Relaxed point defects in Ti4BN2 (Cmcm)

Each is one defect in a periodic cell, named by the atoms that it adds and removes. Nearby atoms may have rearranged, and its site needn't be the most stable one. Unless it was free, the lattice is the bulk crystal's, which may come from another functional.

Nb in place of one Ti atom (B14N28NbTi55), relaxed in r2SCAN:
98
Lattice="0 -9.8793 0 0 0 10.212 -10.6642 4.9397 0" pbc="T T T"
Ti -10.662 -4.939 0.004
Ti -7.614 -4.938 0.001
Ti -4.57 -4.937 0.001
Ti -6.089 0.002 -0.001
Ti -3.045 0.002 0.002
N -6.091 -6.279 0.645
N -3.048 -6.283 0.643
N -10.661 -1.347 0.613
N -7.612 -1.343 0.643
N -4.568 -1.34 0.645
N -1.521 -1.342 0.645
N -9.138 3.597 0.645
Ti -4.569 -7.606 1.183
Ti -1.53 -7.615 1.179
Ti -9.129 -2.675 1.179
Ti -6.09 -2.666 1.183
Ti -3.05 -2.662 1.181
Ti -10.662 2.275 1.18
Ti -7.609 2.277 1.181
Ti -9.137 -5.517 2.554
Ti -6.09 -5.512 2.554
Ti -3.058 -5.517 2.554
B -10.661 -3.892 2.554
B -7.614 -3.888 2.554
B -4.568 -3.889 2.553
B -1.54 -3.879 2.554
Nb -10.662 -0.558 2.554
Ti -7.6 -0.577 2.554
Ti -4.57 -0.573 2.554
Ti -1.522 -0.576 2.554
B -9.12 1.061 2.557
B -6.092 1.052 2.554
B -3.046 1.051 2.554
Ti -4.569 -7.606 3.925
Ti -1.53 -7.616 3.928
Ti -9.129 -2.676 3.928
Ti -6.09 -2.667 3.924
Ti -3.05 -2.663 3.927
Ti -10.662 2.275 3.928
Ti -7.609 2.277 3.927
N -6.091 -6.279 4.463
N -3.048 -6.283 4.465
N -10.662 -1.348 4.495
N -7.611 -1.343 4.465
N -4.568 -1.34 4.463
N -1.522 -1.342 4.463
N -9.138 3.597 4.463
Ti -10.662 -4.939 5.103
Ti -7.614 -4.938 5.106
Ti -4.57 -4.937 5.107
Ti -1.531 -4.934 5.112
Ti -9.128 0.006 5.112
Ti -6.089 0.002 5.108
Ti -3.045 0.002 5.106
N -1.522 -8.537 5.755
N -9.137 -3.597 5.755
N -6.091 -3.596 5.754
N -3.047 -3.594 5.755
N -10.662 1.345 5.758
N -7.612 1.347 5.755
N -4.568 1.344 5.754
Ti -3.049 -7.212 6.292
Ti -10.661 -2.274 6.297
Ti -7.61 -2.273 6.292
Ti -4.569 -2.27 6.291
Ti -1.523 -2.269 6.291
Ti -9.137 2.671 6.291
Ti -6.09 2.67 6.291
B -7.614 -5.987 7.66
B -4.569 -5.986 7.66
B -1.524 -5.986 7.66
Ti -9.138 -4.367 7.66
Ti -6.091 -4.365 7.66
Ti -3.046 -4.364 7.66
B -9.135 -1.046 7.661
B -6.09 -1.046 7.66
B -3.045 -1.048 7.66
Ti -10.662 0.577 7.66
Ti -7.613 0.577 7.66
Ti -4.568 0.575 7.66
Ti -1.522 0.573 7.66
B -10.662 3.892 7.659
Ti -3.049 -7.212 9.027
Ti -10.661 -2.274 9.022
Ti -7.611 -2.273 9.027
Ti -4.569 -2.27 9.029
Ti -1.522 -2.269 9.028
Ti -9.137 2.672 9.028
Ti -6.09 2.67 9.029
N -1.522 -8.536 9.565
N -9.137 -3.597 9.565
N -6.091 -3.596 9.566
N -3.047 -3.593 9.565
N -10.662 1.345 9.562
N -7.612 1.347 9.565
N -4.568 1.344 9.566
Ti -1.531 -4.934 10.208
Ti -9.128 0.004 10.204

Nb in place of one B atom (B13N28NbTi56), relaxed in r2SCAN:
98
Lattice="0 -9.8793 0 0 0 10.212 -10.6642 4.9397 0" pbc="T T T"
N -6.094 -6.284 0.645
N -3.08 -6.246 0.626
N -1.536 -1.376 0.604
N -10.662 -1.31 0.604
N -7.579 -1.306 0.626
N -4.565 -1.344 0.645
N -9.124 3.563 0.604
Ti -1.585 -7.53 1.093
Ti -9.074 -2.59 1.093
Ti -4.568 -7.605 1.18
Ti -6.091 -2.666 1.18
Ti -3.069 -2.69 1.171
Ti -7.59 2.249 1.17
Ti -10.662 2.251 1.159
Ti -6.127 -5.513 2.554
Ti -3.07 -5.491 2.554
Nb -10.661 -3.87 2.554
B -7.742 -3.878 2.554
B -4.613 -3.888 2.554
B -1.53 -3.876 2.554
Ti -1.595 -0.756 2.554
Ti -10.662 -0.603 2.554
Ti -7.589 -0.551 2.554
Ti -4.532 -0.573 2.554
B -9.129 1.064 2.554
B -6.046 1.051 2.554
B -2.917 1.061 2.554
Ti -9.064 4.183 2.554
Ti -4.568 -7.606 3.928
Ti -6.091 -2.666 3.928
Ti -3.07 -2.69 3.937
Ti -7.589 2.249 3.937
Ti -10.662 2.251 3.949
Ti -1.585 -7.53 4.015
Ti -9.074 -2.59 4.015
N -6.094 -6.283 4.463
N -3.08 -6.246 4.482
N -1.535 -1.376 4.504
N -10.662 -1.31 4.504
N -7.579 -1.306 4.482
N -4.565 -1.344 4.463
N -9.123 3.563 4.504
Ti -7.611 -4.944 5.124
Ti -4.59 -4.933 5.112
Ti -1.525 -4.921 5.114
Ti -9.134 0.019 5.114
Ti -6.068 0.006 5.112
Ti -3.048 -0.005 5.125
Ti -10.662 4.915 5.118
N -1.526 -8.532 5.785
N -9.133 -3.592 5.785
N -6.092 -3.589 5.757
N -3.057 -3.598 5.766
N -10.661 1.342 5.773
N -7.602 1.342 5.766
N -4.567 1.35 5.757
Ti -3.065 -7.198 6.31
Ti -10.661 -2.257 6.314
Ti -7.594 -2.259 6.31
Ti -4.573 -2.265 6.296
Ti -1.53 -2.292 6.314
Ti -9.129 2.648 6.314
Ti -6.086 2.675 6.296
B -7.61 -5.983 7.66
B -4.578 -5.977 7.66
B -1.529 -5.979 7.66
Ti -9.127 -4.368 7.66
Ti -6.096 -4.363 7.66
Ti -3.057 -4.37 7.66
B -9.13 -1.039 7.66
B -6.081 -1.038 7.66
B -3.049 -1.043 7.66
Ti -10.662 0.557 7.66
Ti -7.603 0.57 7.66
Ti -4.563 0.577 7.66
Ti -1.532 0.572 7.66
B -10.662 3.904 7.66
Ti -3.066 -7.198 9.009
Ti -10.661 -2.257 9.006
Ti -7.594 -2.259 9.01
Ti -4.573 -2.265 9.024
Ti -1.53 -2.292 9.006
Ti -9.129 2.648 9.006
Ti -6.086 2.675 9.023
N -1.526 -8.531 9.535
N -9.133 -3.592 9.535
N -10.662 1.342 9.547
N -6.092 -3.589 9.563
N -3.057 -3.598 9.553
N -7.602 1.342 9.554
N -4.567 1.35 9.563
Ti -7.611 -4.945 10.195
Ti -4.591 -4.933 10.207
Ti -1.525 -4.921 10.206
Ti -9.134 0.018 10.206
Ti -6.068 0.006 10.207
Ti -3.048 -0.005 10.194
Ti -10.662 4.915 10.202

Nb in place of one N atom (B14N27NbTi56), relaxed in r2SCAN:
98
Lattice="0 -9.8793 0 0 0 10.212 -10.6642 4.9397 0" pbc="T T T"
N -6.081 -6.287 0.616
N -3.109 -6.301 0.615
N -7.555 -1.362 0.615
N -4.584 -1.348 0.616
N -1.541 -1.345 0.609
N -9.123 3.595 0.609
Ti -1.873 -7.858 1.129
Ti -8.791 -2.918 1.129
Ti -3.073 -2.66 1.15
Ti -7.591 2.28 1.15
Ti -4.621 -7.64 1.157
Ti -6.044 -2.7 1.157
Ti 0 -2.655 1.159
Nb 0 -6.713 1.561
Ti -9.123 -5.581 2.541
Ti -6.068 -5.525 2.54
Ti -3.003 -5.48 2.525
B -1.61 -3.679 2.53
Ti -4.596 -0.585 2.54
Ti -1.542 -0.641 2.541
Ti -7.661 -0.541 2.525
B -9.054 1.261 2.53
B 0 -8.858 2.556
B -4.568 -3.896 2.566
B -6.096 1.044 2.566
B -7.588 -3.961 2.718
B -3.076 0.979 2.718
Ti 0 -5.051 2.921
Ti -4.539 -7.594 3.9
Ti -1.499 -7.582 3.924
Ti -6.125 -2.654 3.9
Ti -9.165 -2.643 3.924
Ti -3.089 -2.636 3.928
Ti -7.576 2.303 3.928
Ti 0 -2.613 3.975
N -6.074 -6.267 4.449
N -3.028 -6.252 4.437
N -7.636 -1.312 4.437
N -4.591 -1.327 4.449
N -1.541 -1.326 4.482
N -9.123 3.613 4.482
N 0 -6.232 4.59
Ti 0 -9.854 5.048
Ti -7.607 -4.907 5.033
Ti -3.058 0.032 5.033
Ti -4.563 -4.916 5.059
Ti -6.101 0.023 5.059
Ti -1.55 -4.924 5.223
Ti -9.114 0.015 5.223
N -1.524 -8.53 5.732
N -9.14 -3.59 5.732
N -6.095 -3.581 5.722
N -3.062 -3.563 5.748
N -7.602 1.376 5.748
N -4.569 1.358 5.722
N 0 -3.55 5.804
Ti -3.046 -7.2 6.269
Ti 0 -7.224 6.318
Ti -7.619 -2.261 6.269
Ti -4.59 -2.254 6.277
Ti -1.532 -2.248 6.303
Ti -9.132 2.692 6.303
Ti -6.074 2.686 6.277
B -4.569 -5.98 7.649
B -1.531 -5.982 7.632
Ti -9.128 -4.387 7.622
Ti -6.087 -4.368 7.619
Ti -3.058 -4.356 7.638
B -9.133 -1.042 7.632
B -6.095 -1.04 7.649
Ti -7.606 0.583 7.638
Ti -4.577 0.572 7.619
Ti -1.536 0.552 7.622
B -7.605 -5.99 7.693
Ti 0 -4.368 7.684
B -3.059 -1.05 7.693
B 0 -1.045 7.681
Ti 0 -7.258 9.045
Ti -3.077 -7.214 8.971
Ti -7.587 -2.274 8.971
Ti -4.574 -2.281 8.993
Ti -1.524 -2.272 9.013
Ti -9.14 2.668 9.013
Ti -6.09 2.658 8.993
N -1.557 -8.58 9.491
N -9.107 -3.64 9.491
N -6.074 -3.61 9.527
N -4.59 1.329 9.527
N -3.045 -3.607 9.55
N 0 -3.618 9.581
N -7.619 1.333 9.55
Ti -7.573 -5.009 10.086
Ti -3.091 -0.069 10.086
Ti -4.573 -4.961 10.157
Ti -1.575 -4.928 10.178
Ti -9.089 0.012 10.178
Ti -6.091 -0.022 10.157
Ti 0 -0.012 10.196
